Relaxed structures from a DFT study of N at the coincidence interface of Cu(111) with Ru(0001)

They can include metastable forms and reference structures, such as a clean host or a free molecule. Learned potentials proposed many of the starting structures, and made any amorphous part.

A periodic cell (Cu91NRu48), relaxed in r2SCAN with the first 25 atoms held:
140
Lattice="8.8487 2.1895 0 -6.3205 6.5684 0 0 0 23.3596" pbc="T T T"
Ru 1.865 1.82 19.224
Ru -0.64 2.51 19.224
Ru 6.286 2.876 19.211
Ru 3.736 3.631 19.201
Ru 1.248 4.398 19.211
Ru -1.245 5.075 19.206
Ru 5.706 5.415 19.201
Ru -3.764 5.81 19.211
Ru 3.176 6.228 19.201
Ru -6.305 6.564 19.224
Ru 0.625 6.946 19.206
Ru -1.931 7.631 19.206
Cu 0.414 1.442 21.442
Cu 3.009 1.428 21.478
Cu 5.542 1.465 21.459
Cu 1.751 3.516 21.503
Cu -0.872 3.696 21.478
Cu 6.797 3.752 21.503
Cu 0.398 5.747 21.459
Cu -4.779 5.815 21.503
Cu -2.171 5.871 21.459
Cu 1.633 7.959 21.478
Cu 4.341 3.645 21.597
Cu -3.459 3.742 21.597
Cu 2.886 5.696 21.597
Cu 1.683 0.737 0.17
Cu -2.119 2.922 0.213
Cu 0.394 2.895 0.17
Cu 2.963 2.9 0.215
Cu 5.525 2.893 0.224
Cu 8.019 2.889 0.17
Cu -3.394 5.144 0.224
Cu -0.877 5.101 0.182
Cu 1.644 5.053 0.225
Cu -2.092 7.302 0.182
Cu 0.422 7.254 0.182
Cu 2.931 7.267 0.214
Cu 4.208 5.093 0.272
Cu -0.847 2.161 2.247
Cu 1.675 2.182 2.248
Cu -5.889 6.556 2.248
Cu -0.844 6.552 2.24
Cu 4.22 2.178 2.256
Cu 6.76 2.159 2.251
Cu -2.117 4.367 2.255
Cu 0.397 4.354 2.252
Cu 2.937 4.36 2.278
Cu 5.483 4.355 2.276
Cu 1.685 6.543 2.257
Cu -3.37 6.577 2.251
Cu 4.215 6.563 2.277
Cu 0.425 1.444 4.32
Cu 5.481 1.441 4.296
Cu 2.946 1.452 4.306
Cu -3.364 3.628 4.315
Cu -0.845 3.622 4.307
Cu 1.673 3.636 4.317
Cu 4.21 3.632 4.315
Cu 6.75 3.619 4.316
Cu -4.622 5.833 4.316
Cu -2.103 5.823 4.296
Cu 0.422 5.823 4.298
Cu 2.954 5.828 4.316
Cu 1.699 8.014 4.307
Cu -0.827 5.085 6.342
Cu -2.108 7.279 6.34
Cu 0.433 7.294 6.341
Cu 1.696 0.72 6.39
Cu -2.092 2.882 6.365
Cu 0.423 2.901 6.392
Cu 2.935 2.908 6.363
Cu 5.474 2.895 6.356
Cu 8.021 2.899 6.391
Cu -3.349 5.086 6.356
Cu 1.692 5.107 6.357
Cu 4.221 5.092 6.359
Cu 2.973 7.299 6.364
Cu 4.18 2.15 8.382
Cu 6.728 2.19 8.421
Cu -2.054 4.334 8.387
Cu 5.483 4.35 8.404
Cu 0.459 4.379 8.425
Cu 2.951 4.375 8.402
Cu -3.356 6.519 8.421
Cu -0.829 6.552 8.356
Cu 1.701 6.603 8.384
Cu 4.241 6.554 8.402
Cu -0.825 2.162 8.478
Cu 1.685 2.174 8.475
Cu -5.877 6.563 8.476
Cu 5.387 1.411 10.414
Cu 4.172 3.492 10.417
Cu -3.216 3.662 10.425
Cu -2.002 5.75 10.42
Cu 0.462 5.936 10.422
Cu 2.869 5.939 10.419
Cu 2.914 1.314 10.51
Cu 1.725 3.642 10.522
Cu -0.696 3.654 10.519
Cu 6.725 3.658 10.521
Cu -4.621 5.79 10.522
Cu 1.616 8.124 10.514
Cu 0.434 1.443 10.595
N 4.217 5.087 11.533
Ru 3.374 2.155 12.831
Ru 0.822 2.889 12.821
Ru 7.807 3.245 12.822
Ru -1.682 3.634 12.832
Ru 5.29 3.973 12.798
Ru -4.217 4.382 12.802
Ru 2.713 4.707 12.797
Ru 0.187 5.407 12.842
Ru -2.349 6.215 12.842
Ru -4.845 6.926 12.825
Ru 2.089 7.271 12.831
Ru -0.381 8.006 12.842
Ru 1.891 1.814 14.939
Ru -0.648 2.527 14.94
Ru -1.283 5.085 14.921
Ru 0.634 6.9 14.922
Ru -1.896 7.654 14.921
Ru 2.532 8.729 14.941
Ru 6.325 2.89 14.974
Ru 3.787 3.63 14.967
Ru 1.248 4.352 14.974
Ru 5.68 5.45 14.969
Ru -3.796 5.83 14.979
Ru 3.158 6.181 14.97
Ru 3.362 2.166 17.107
Ru 0.832 2.9 17.107
Ru 7.79 3.258 17.108
Ru -1.686 3.629 17.107
Ru 5.26 3.982 17.114
Ru 2.725 4.73 17.113
Ru 0.198 5.462 17.083
Ru -2.311 6.185 17.086
Ru 4.639 6.552 17.114
Ru -4.848 6.918 17.11
Ru 2.098 7.283 17.107
Ru -0.431 7.997 17.085

A periodic cell (Cu91NRu48), relaxed in r2SCAN with the first 25 atoms held:
140
Lattice="8.8487 2.1895 0 -6.3205 6.5684 0 0 0 23.3596" pbc="T T T"
Ru 1.865 1.82 19.224
Ru -0.64 2.51 19.224
Ru 6.286 2.876 19.211
Ru 3.736 3.631 19.201
Ru 1.248 4.398 19.211
Ru -1.245 5.075 19.206
Ru 5.706 5.415 19.201
Ru -3.764 5.81 19.211
Ru 3.176 6.228 19.201
Ru -6.305 6.564 19.224
Ru 0.625 6.946 19.206
Ru -1.931 7.631 19.206
Cu 0.414 1.442 21.442
Cu 3.009 1.428 21.478
Cu 5.542 1.465 21.459
Cu 1.751 3.516 21.503
Cu -0.872 3.696 21.478
Cu 6.797 3.752 21.503
Cu 0.398 5.747 21.459
Cu -4.779 5.815 21.503
Cu -2.171 5.871 21.459
Cu 1.633 7.959 21.478
Cu 4.341 3.645 21.597
Cu -3.459 3.742 21.597
Cu 2.886 5.696 21.597
Cu 1.653 0.774 0.166
Cu 0.366 2.933 0.166
Cu 2.938 2.939 0.216
Cu 5.498 2.929 0.234
Cu 7.989 2.925 0.173
Cu -2.148 2.957 0.211
Cu -0.906 5.14 0.178
Cu 1.616 5.092 0.225
Cu -3.425 5.18 0.218
Cu -2.12 7.34 0.182
Cu 0.393 7.293 0.188
Cu 2.901 7.304 0.214
Cu 4.182 5.129 0.271
Cu -0.904 2.234 2.246
Cu 1.617 2.254 2.239
Cu -2.174 4.439 2.249
Cu 0.34 4.427 2.246
Cu -5.948 6.625 2.248
Cu -3.43 6.647 2.242
Cu -0.901 6.626 2.242
Cu 4.167 2.248 2.261
Cu 6.706 2.229 2.266
Cu 2.886 4.432 2.276
Cu 5.431 4.428 2.282
Cu 1.631 6.615 2.262
Cu 4.159 6.632 2.274
Cu 0.335 1.549 4.308
Cu 5.403 1.544 4.314
Cu 2.859 1.556 4.296
Cu -3.444 3.736 4.318
Cu -0.933 3.734 4.301
Cu 1.594 3.742 4.301
Cu 4.138 3.734 4.32
Cu 6.67 3.726 4.325
Cu -4.714 5.933 4.312
Cu -2.197 5.933 4.285
Cu 0.338 5.929 4.296
Cu 2.879 5.93 4.32
Cu 1.618 8.112 4.327
Cu 2.834 3.047 6.345
Cu -0.965 5.246 6.322
Cu 1.586 5.247 6.341
Cu -2.225 7.427 6.338
Cu 1.57 0.857 6.363
Cu -2.203 3.026 6.374
Cu 0.306 3.048 6.354
Cu 5.384 3.029 6.378
Cu 7.913 3.034 6.399
Cu -3.474 5.229 6.357
Cu 4.132 5.225 6.367
Cu 0.332 7.419 6.376
Cu 2.865 7.419 6.395
Cu 0.256 4.597 8.336
Cu 1.533 2.359 8.406
Cu 4.054 2.357 8.392
Cu -2.228 4.509 8.392
Cu 5.369 4.505 8.448
Cu 2.835 4.56 8.368
Cu -3.511 6.707 8.389
Cu 4.118 6.692 8.449
Cu -0.988 6.762 8.376
Cu 0.31 0.144 8.481
Cu -0.957 2.339 8.457
Cu 6.626 2.339 8.465
Cu 1.585 6.736 8.455
Cu 1.436 4.072 10.302
Cu 2.741 1.496 10.427
Cu -2.223 5.975 10.389
Cu 0.262 1.59 10.537
Cu 5.224 1.715 10.462
Cu -3.401 3.778 10.527
Cu -0.903 3.88 10.473
Cu 4.054 3.893 10.473
Cu -4.733 5.915 10.515
Cu 0.24 6.212 10.466
Cu 6.61 3.852 10.554
Cu 2.835 6.099 10.555
Cu 1.506 8.274 10.575
N 2.472 3.146 11.537
Ru 0.845 2.892 12.737
Ru 3.451 2.119 12.849
Ru 7.817 3.243 12.815
Ru -1.701 3.59 12.827
Ru 5.325 3.988 12.819
Ru 2.758 4.703 12.798
Ru 0.184 5.41 12.832
Ru 4.614 6.562 12.832
Ru -4.855 6.895 12.825
Ru 2.123 7.237 12.839
Ru -0.37 7.968 12.838
Ru -2.306 6.181 12.87
Ru 6.323 2.88 14.931
Ru -1.257 5.059 14.928
Ru 5.682 5.435 14.937
Ru -3.787 5.809 14.934
Ru 0.651 6.887 14.937
Ru 2.538 8.728 14.939
Ru 1.907 1.792 14.964
Ru -0.63 2.515 14.953
Ru 3.805 3.619 14.975
Ru 1.274 4.342 14.95
Ru 3.178 6.173 14.987
Ru -1.865 7.614 14.986
Ru 3.374 2.157 17.103
Ru 0.837 2.896 17.099
Ru 7.793 3.25 17.103
Ru -1.683 3.617 17.099
Ru 5.268 3.98 17.121
Ru 2.735 4.727 17.117
Ru 0.207 5.451 17.086
Ru -2.31 6.168 17.094
Ru 4.65 6.541 17.122
Ru -4.84 6.905 17.112
Ru 2.108 7.277 17.104
Ru -0.414 7.996 17.091

A periodic cell (Cu90NRu48), relaxed in r2SCAN with the first 25 atoms held:
139
Lattice="8.8487 2.1895 0 -6.3205 6.5684 0 0 0 23.3596" pbc="T T T"
Ru 1.865 1.82 19.224
Ru -0.64 2.51 19.224
Ru 6.286 2.876 19.211
Ru 3.736 3.631 19.201
Ru 1.248 4.398 19.211
Ru -1.245 5.075 19.206
Ru 5.706 5.415 19.201
Ru -3.764 5.81 19.211
Ru 3.176 6.228 19.201
Ru -6.305 6.564 19.224
Ru 0.625 6.946 19.206
Ru -1.931 7.631 19.206
Cu 0.414 1.442 21.442
Cu 3.009 1.428 21.478
Cu 5.542 1.465 21.459
Cu 1.751 3.516 21.503
Cu -0.872 3.696 21.478
Cu 6.797 3.752 21.503
Cu 0.398 5.747 21.459
Cu -4.779 5.815 21.503
Cu -2.171 5.871 21.459
Cu 1.633 7.959 21.478
Cu 4.341 3.645 21.597
Cu -3.459 3.742 21.597
Cu 2.886 5.696 21.597
Cu 1.725 0.698 0.179
Cu -2.079 2.887 0.223
Cu 0.435 2.859 0.178
Cu 3.003 2.863 0.222
Cu 5.564 2.858 0.227
Cu 8.06 2.852 0.173
Cu 1.686 5.015 0.236
Cu -3.35 5.106 0.242
Cu -0.834 5.064 0.195
Cu 0.464 7.216 0.189
Cu 2.974 7.228 0.223
Cu -2.052 7.264 0.192
Cu 4.25 5.057 0.28
Cu -0.768 2.089 2.256
Cu 1.757 2.109 2.264
Cu 4.3 2.109 2.273
Cu 6.837 2.088 2.26
Cu -2.037 4.296 2.278
Cu 0.479 4.279 2.271
Cu 3.02 4.29 2.295
Cu 5.56 4.287 2.293
Cu -5.808 6.484 2.261
Cu -3.288 6.506 2.28
Cu -0.765 6.481 2.26
Cu 1.765 6.469 2.275
Cu 4.293 6.492 2.301
Cu 0.548 1.337 4.331
Cu 3.07 1.353 4.343
Cu -3.251 3.529 4.349
Cu -0.728 3.513 4.328
Cu 1.801 3.53 4.34
Cu 4.328 3.534 4.345
Cu 6.867 3.517 4.329
Cu -1.986 5.718 4.332
Cu 0.538 5.711 4.324
Cu -0.721 7.906 4.322
Cu 1.816 7.904 4.323
Cu -4.506 5.729 4.351
Cu 3.07 5.723 4.353
Cu 1.864 0.583 6.421
Cu -1.947 2.748 6.395
Cu 0.59 2.761 6.398
Cu 3.104 2.778 6.421
Cu 5.627 2.768 6.376
Cu 8.186 2.762 6.387
Cu -0.683 4.93 6.379
Cu -3.197 4.951 6.412
Cu 1.843 4.959 6.396
Cu 4.369 4.963 6.415
Cu -1.944 7.142 6.39
Cu 0.588 7.139 6.364
Cu 3.126 7.161 6.409
Cu 4.394 1.998 8.447
Cu 6.945 2.005 8.376
Cu -0.617 6.343 8.4
Cu 1.916 6.422 8.435
Cu -0.623 1.994 8.45
Cu 1.893 1.999 8.51
Cu -1.896 4.151 8.471
Cu 0.636 4.179 8.459
Cu 3.133 4.222 8.495
Cu 5.644 4.194 8.453
Cu -5.686 6.39 8.507
Cu -3.146 6.356 8.486
Cu 4.428 6.401 8.485
Cu 6.901 3.475 10.409
Cu 0.819 5.627 10.44
Cu -0.615 7.735 10.364
Cu 4.378 3.39 10.54
Cu -1.737 5.529 10.528
Cu 3.191 1.135 10.558
Cu 0.643 1.272 10.567
Cu -3.131 3.423 10.59
Cu -0.534 3.413 10.559
Cu 1.974 3.429 10.588
Cu -4.402 5.643 10.572
Cu 3.238 5.723 10.55
N 7.24 1.834 11.445
Ru 2.097 7.272 12.575
Ru 3.36 2.215 12.833
Ru 0.802 2.895 12.829
Ru 7.802 3.271 12.786
Ru -1.717 3.663 12.833
Ru 5.252 4.048 12.833
Ru 2.702 4.72 12.826
Ru 0.148 5.419 12.819
Ru -2.36 6.249 12.847
Ru 4.594 6.557 12.825
Ru -4.813 6.938 12.811
Ru 5.898 1.466 12.859
Ru 1.872 1.82 14.946
Ru 3.776 3.649 14.943
Ru 1.246 4.381 14.924
Ru -1.291 5.104 14.936
Ru -3.821 5.823 14.949
Ru 3.143 6.197 14.946
Ru 0.627 6.922 14.912
Ru 2.517 8.739 14.925
Ru 4.383 1.092 14.979
Ru -0.656 2.555 14.972
Ru 6.304 2.919 14.954
Ru 5.671 5.465 14.961
Ru 3.352 2.182 17.105
Ru 0.828 2.913 17.1
Ru 7.785 3.265 17.099
Ru -1.698 3.636 17.108
Ru 5.248 3.995 17.123
Ru 2.719 4.741 17.115
Ru 0.195 5.469 17.082
Ru -2.323 6.188 17.086
Ru 4.627 6.554 17.12
Ru -4.856 6.919 17.106
Ru 2.096 7.285 17.087
Ru -0.437 8.008 17.079

A slab (Cu91NRu48), relaxed in r2SCAN with the first 25 atoms held:
140
Lattice="8.8487 2.1895 0 -6.3205 6.5684 0 0 0 34.05" pbc="T T F"
Ru 1.866 1.82 12.896
Ru -0.639 2.51 12.896
Ru 6.286 2.876 12.884
Ru 3.737 3.631 12.874
Ru 1.248 4.398 12.884
Ru -1.245 5.075 12.879
Ru 5.706 5.415 12.874
Ru -3.764 5.81 12.884
Ru 3.176 6.228 12.874
Ru -6.305 6.564 12.896
Ru 0.625 6.947 12.879
Ru -1.93 7.631 12.879
Cu 0.414 1.442 15.114
Cu 5.542 1.466 15.132
Cu 0.399 5.747 15.132
Cu -2.17 5.871 15.132
Cu 3.009 1.429 15.15
Cu 1.751 3.516 15.176
Cu -0.872 3.696 15.15
Cu 6.798 3.752 15.176
Cu -4.779 5.815 15.176
Cu 1.633 7.959 15.15
Cu 4.342 3.646 15.269
Cu -3.458 3.742 15.269
Cu 2.887 5.697 15.269
N 0.619 6.912 5.384
Ru 5.83 1.498 6.424
Ru 0.173 5.377 6.426
Ru 2.17 7.298 6.429
Ru -1.052 1.128 6.526
Ru 3.359 2.173 6.505
Ru 0.823 2.903 6.503
Ru -1.697 3.628 6.506
Ru 5.252 3.99 6.506
Ru 2.763 4.685 6.526
Ru -2.389 6.171 6.522
Ru 4.617 6.551 6.509
Ru -4.862 6.911 6.505
Ru 1.881 1.806 8.62
Ru -0.644 2.536 8.614
Ru 6.301 2.892 8.591
Ru 3.779 3.631 8.606
Ru 1.244 4.366 8.589
Ru -1.267 5.087 8.585
Ru 5.673 5.453 8.613
Ru -3.808 5.818 8.608
Ru 3.144 6.194 8.589
Ru -1.903 7.65 8.585
Ru 2.516 8.73 8.597
Ru 0.622 6.916 8.656
Ru 3.362 2.169 10.77
Ru 0.833 2.91 10.777
Ru 7.782 3.259 10.796
Ru -1.691 3.633 10.771
Ru 5.255 3.987 10.783
Ru 2.726 4.736 10.802
Ru 0.2 5.458 10.757
Ru -2.318 6.184 10.767
Ru 4.631 6.549 10.783
Ru -4.852 6.914 10.777
Ru 2.1 7.284 10.778
Ru -0.436 8.006 10.757
Cu 1.682 0.731 17.214
Cu 0.393 2.891 17.214
Cu 8.017 2.885 17.213
Cu -0.877 5.097 17.23
Cu -2.094 7.297 17.229
Cu 0.421 7.25 17.229
Cu -2.121 2.917 17.259
Cu 2.962 2.896 17.259
Cu 5.521 2.889 17.271
Cu 1.644 5.048 17.27
Cu -3.394 5.137 17.272
Cu 4.207 5.088 17.315
Cu 2.93 7.262 17.258
Cu -0.854 2.157 19.3
Cu 1.671 2.173 19.3
Cu 4.214 2.171 19.316
Cu 6.751 2.152 19.31
Cu 0.393 4.347 19.31
Cu -2.124 4.36 19.317
Cu 2.934 4.352 19.333
Cu 5.476 4.35 19.334
Cu -5.899 6.546 19.3
Cu -0.851 6.545 19.304
Cu 1.677 6.534 19.315
Cu -3.377 6.566 19.311
Cu 4.206 6.553 19.334
Cu 0.41 1.43 21.37
Cu 2.937 1.437 21.376
Cu 5.47 1.43 21.376
Cu -3.382 3.62 21.388
Cu -0.859 3.616 21.376
Cu 1.668 3.619 21.38
Cu 4.202 3.62 21.387
Cu 6.734 3.615 21.38
Cu -4.643 5.815 21.381
Cu -2.119 5.813 21.376
Cu 0.408 5.808 21.375
Cu 2.938 5.81 21.387
Cu 1.68 7.996 21.376
Cu 1.672 0.702 23.441
Cu -2.121 2.888 23.445
Cu 0.405 2.888 23.441
Cu 2.934 2.891 23.445
Cu 5.465 2.889 23.444
Cu 7.994 2.888 23.441
Cu -3.384 5.08 23.445
Cu -0.858 5.078 23.44
Cu 1.67 5.079 23.444
Cu 4.199 5.079 23.45
Cu -2.121 7.27 23.44
Cu 0.408 7.268 23.44
Cu 2.937 7.269 23.445
Cu -0.859 2.152 25.5
Cu 1.668 2.153 25.5
Cu 4.197 2.152 25.5
Cu 6.726 2.152 25.5
Cu -2.123 4.342 25.501
Cu 0.404 4.341 25.499
Cu 2.932 4.342 25.503
Cu 5.461 4.341 25.503
Cu -5.915 6.532 25.5
Cu -3.387 6.533 25.5
Cu -0.859 6.531 25.498
Cu 1.669 6.531 25.501
Cu 4.198 6.532 25.503
Cu 0.405 1.42 27.543
Cu 2.933 1.42 27.542
Cu 5.462 1.42 27.542
Cu -3.387 3.609 27.544
Cu -0.859 3.609 27.542
Cu 1.669 3.61 27.543
Cu 4.197 3.609 27.544
Cu 6.726 3.609 27.543
Cu -4.651 5.799 27.543
Cu -2.123 5.799 27.542
Cu 0.405 5.799 27.541
Cu 2.933 5.799 27.544
Cu 1.669 7.988 27.542

A slab (Cu91NRu48), relaxed in r2SCAN with the first 25 atoms held:
140
Lattice="8.8487 2.1895 0 -6.3205 6.5684 0 0 0 34.05" pbc="T T F"
Ru 1.866 1.82 12.896
Ru -0.639 2.51 12.896
Ru 6.286 2.876 12.884
Ru 3.737 3.631 12.874
Ru 1.248 4.398 12.884
Ru -1.245 5.075 12.879
Ru 5.706 5.415 12.874
Ru -3.764 5.81 12.884
Ru 3.176 6.228 12.874
Ru -6.305 6.564 12.896
Ru 0.625 6.947 12.879
Ru -1.93 7.631 12.879
Cu 0.414 1.442 15.114
Cu 5.542 1.466 15.132
Cu 0.399 5.747 15.132
Cu -2.17 5.871 15.132
Cu 3.009 1.429 15.15
Cu 1.751 3.516 15.176
Cu -0.872 3.696 15.15
Cu 6.798 3.752 15.176
Cu -4.779 5.815 15.176
Cu 1.633 7.959 15.15
Cu 4.342 3.646 15.269
Cu -3.458 3.742 15.269
Cu 2.887 5.697 15.269
N 0.409 1.441 5.262
Ru 0.842 2.95 6.379
Ru 7.741 3.25 6.383
Ru -4.817 6.886 6.378
Ru 3.408 2.186 6.513
Ru -1.73 3.666 6.512
Ru 5.27 3.993 6.524
Ru 2.723 4.719 6.523
Ru 0.206 5.444 6.516
Ru -2.337 6.189 6.519
Ru 4.625 6.563 6.521
Ru 2.087 7.233 6.512
Ru -0.422 8.021 6.52
Ru 1.887 1.809 8.612
Ru -0.64 2.535 8.612
Ru 6.306 2.903 8.635
Ru 3.78 3.633 8.608
Ru 1.259 4.365 8.632
Ru -1.271 5.088 8.602
Ru 5.681 5.452 8.606
Ru -3.799 5.817 8.632
Ru 3.154 6.189 8.606
Ru 0.626 6.921 8.601
Ru -1.909 7.646 8.603
Ru 2.522 8.742 8.612
Ru 3.359 2.171 10.777
Ru 0.833 2.907 10.771
Ru 7.786 3.263 10.771
Ru -1.688 3.628 10.776
Ru 5.254 3.992 10.795
Ru 2.731 4.734 10.794
Ru 0.199 5.463 10.761
Ru -2.316 6.187 10.76
Ru 4.635 6.548 10.794
Ru -4.847 6.916 10.77
Ru 2.102 7.286 10.777
Ru -0.431 8.003 10.762
Cu 1.681 0.729 17.213
Cu 0.393 2.89 17.213
Cu 8.015 2.883 17.213
Cu -0.877 5.096 17.23
Cu 0.42 7.249 17.23
Cu -2.093 7.296 17.229
Cu -2.122 2.917 17.258
Cu 2.962 2.894 17.258
Cu 5.521 2.888 17.271
Cu 1.644 5.048 17.27
Cu -3.395 5.136 17.271
Cu 4.206 5.087 17.315
Cu 2.929 7.26 17.258
Cu -0.855 2.155 19.299
Cu 1.67 2.171 19.299
Cu 4.213 2.169 19.316
Cu 6.75 2.151 19.31
Cu 0.392 4.345 19.31
Cu 5.475 4.348 19.333
Cu -2.125 4.358 19.316
Cu 2.933 4.35 19.333
Cu -5.9 6.544 19.299
Cu -0.852 6.543 19.305
Cu 1.676 6.533 19.316
Cu -3.378 6.565 19.31
Cu 4.205 6.551 19.333
Cu 0.409 1.428 21.369
Cu 2.936 1.435 21.376
Cu 5.468 1.428 21.376
Cu -3.383 3.617 21.388
Cu -0.861 3.613 21.375
Cu 1.666 3.617 21.379
Cu 4.201 3.618 21.387
Cu 6.733 3.612 21.379
Cu -4.645 5.813 21.38
Cu -2.121 5.81 21.376
Cu 0.406 5.805 21.375
Cu 2.937 5.807 21.387
Cu 1.679 7.994 21.376
Cu 1.67 0.699 23.441
Cu -2.123 2.884 23.445
Cu 0.404 2.885 23.441
Cu 2.932 2.887 23.445
Cu 5.463 2.885 23.444
Cu 7.992 2.885 23.441
Cu -3.386 5.077 23.444
Cu -0.86 5.075 23.44
Cu 1.668 5.075 23.444
Cu 4.198 5.076 23.449
Cu -2.123 7.267 23.44
Cu 0.406 7.265 23.44
Cu 2.935 7.266 23.445
Cu -0.861 2.148 25.501
Cu 1.666 2.149 25.5
Cu 4.195 2.149 25.5
Cu 6.724 2.148 25.499
Cu -2.125 4.338 25.5
Cu 0.402 4.337 25.499
Cu 2.93 4.338 25.503
Cu 5.459 4.338 25.503
Cu -5.917 6.528 25.5
Cu -3.389 6.529 25.499
Cu -0.861 6.528 25.498
Cu 1.667 6.528 25.5
Cu 4.196 6.528 25.503
Cu 0.402 1.416 27.543
Cu 2.931 1.416 27.542
Cu 5.459 1.416 27.541
Cu -3.389 3.605 27.544
Cu -0.862 3.605 27.543
Cu 1.666 3.606 27.543
Cu 4.195 3.605 27.544
Cu 6.723 3.605 27.544
Cu -4.653 5.795 27.543
Cu -2.125 5.795 27.541
Cu 0.402 5.795 27.541
Cu 2.931 5.795 27.544
Cu 1.667 7.984 27.542

A slab (Cu91NRu48), relaxed in r2SCAN with the first 25 atoms held:
140
Lattice="8.8487 2.1895 0 -6.3205 6.5684 0 0 0 34.05" pbc="T T F"
Ru 1.866 1.82 12.896
Ru -0.639 2.51 12.896
Ru 6.286 2.876 12.884
Ru 3.737 3.631 12.874
Ru 1.248 4.398 12.884
Ru -1.245 5.075 12.879
Ru 5.706 5.415 12.874
Ru -3.764 5.81 12.884
Ru 3.176 6.228 12.874
Ru -6.305 6.564 12.896
Ru 0.625 6.947 12.879
Ru -1.93 7.631 12.879
Cu 0.414 1.442 15.114
Cu 5.542 1.466 15.132
Cu 0.399 5.747 15.132
Cu -2.17 5.871 15.132
Cu 3.009 1.429 15.15
Cu 1.751 3.516 15.176
Cu -0.872 3.696 15.15
Cu 6.798 3.752 15.176
Cu -4.779 5.815 15.176
Cu 1.633 7.959 15.15
Cu 4.342 3.646 15.269
Cu -3.458 3.742 15.269
Cu 2.887 5.697 15.269
Ru 3.355 2.167 6.508
Ru 0.827 2.893 6.508
Ru 7.784 3.256 6.508
Ru -1.7 3.62 6.508
Ru 5.253 3.988 6.51
Ru 2.726 4.719 6.51
Ru 0.197 5.447 6.504
Ru -2.331 6.179 6.505
Ru 4.623 6.543 6.511
Ru -4.858 6.911 6.508
Ru 2.098 7.273 6.507
Ru -0.434 8.003 6.505
Ru 1.884 1.802 8.612
Ru -0.644 2.53 8.612
Ru 6.308 2.897 8.606
Ru 3.779 3.627 8.605
Ru 1.254 4.356 8.606
Ru -1.275 5.083 8.599
Ru 5.676 5.448 8.604
Ru -3.804 5.814 8.606
Ru 3.151 6.181 8.604
Ru 0.623 6.911 8.599
Ru -1.909 7.641 8.599
Ru 2.518 8.735 8.612
Ru 3.36 2.168 10.775
Ru 0.832 2.904 10.78
Ru 7.784 3.26 10.782
Ru -1.692 3.627 10.775
Ru 5.254 3.987 10.787
Ru 2.727 4.731 10.788
Ru 0.2 5.459 10.753
Ru -2.319 6.183 10.754
Ru 4.635 6.546 10.787
Ru -4.848 6.913 10.78
Ru 2.099 7.28 10.775
Ru -0.433 8.002 10.753
Cu 1.682 0.73 17.214
Cu 0.393 2.889 17.215
Cu 8.015 2.885 17.212
Cu -0.877 5.097 17.227
Cu 0.419 7.25 17.231
Cu -2.095 7.296 17.229
Cu -2.121 2.917 17.258
Cu 2.961 2.895 17.259
Cu 5.52 2.888 17.269
Cu 1.645 5.048 17.27
Cu -3.396 5.137 17.271
Cu 4.205 5.087 17.315
Cu 2.928 7.261 17.256
Cu -0.854 2.157 19.303
Cu 1.67 2.172 19.304
Cu 4.214 2.169 19.314
Cu 6.751 2.153 19.31
Cu 0.391 4.346 19.307
Cu 5.476 4.348 19.331
Cu -2.125 4.359 19.314
Cu 2.933 4.35 19.335
Cu -5.901 6.545 19.297
Cu -0.854 6.543 19.303
Cu 1.675 6.532 19.315
Cu -3.38 6.565 19.313
Cu 4.203 6.553 19.33
Cu 0.408 1.427 21.373
Cu 2.938 1.436 21.378
Cu 5.47 1.429 21.374
Cu -3.384 3.619 21.379
Cu -0.861 3.62 21.375
Cu 1.666 3.62 21.38
Cu 4.205 3.617 21.386
Cu 6.733 3.614 21.38
Cu -4.649 5.812 21.381
Cu -2.121 5.813 21.377
Cu 0.405 5.808 21.373
Cu 2.937 5.808 21.388
Cu 1.678 7.994 21.375
Cu 1.669 0.695 23.437
Cu -2.123 2.887 23.439
Cu 0.4 2.888 23.437
Cu 2.936 2.89 23.44
Cu 5.467 2.881 23.449
Cu 7.989 2.88 23.443
Cu -3.389 5.075 23.438
Cu -0.858 5.08 23.446
Cu 1.664 5.081 23.447
Cu 4.201 5.075 23.443
Cu -2.116 7.268 23.443
Cu 0.407 7.264 23.444
Cu 2.93 7.265 23.45
Cu -0.864 2.14 25.485
Cu 4.201 2.149 25.51
Cu 6.722 2.141 25.52
Cu 1.667 2.151 25.47
Cu -2.122 4.34 25.491
Cu 0.401 4.347 25.509
Cu 2.922 4.349 25.489
Cu 5.458 4.337 25.493
Cu -5.922 6.526 25.51
Cu -3.378 6.534 25.485
Cu -0.852 6.534 25.519
Cu 1.66 6.537 25.522
Cu 4.195 6.534 25.494
Cu 0.42 1.429 27.52
Cu 2.913 1.43 27.519
Cu -3.39 3.609 27.534
Cu -0.867 3.579 27.521
Cu 1.665 3.588 27.521
Cu 4.171 3.629 27.523
Cu 6.716 3.637 27.531
Cu -4.626 5.809 27.521
Cu -2.146 5.779 27.528
Cu 2.958 5.791 27.532
Cu 5.383 1.47 27.638
Cu 0.398 5.706 27.639
Cu 1.745 8.03 27.639
N 0.401 7.255 28.587
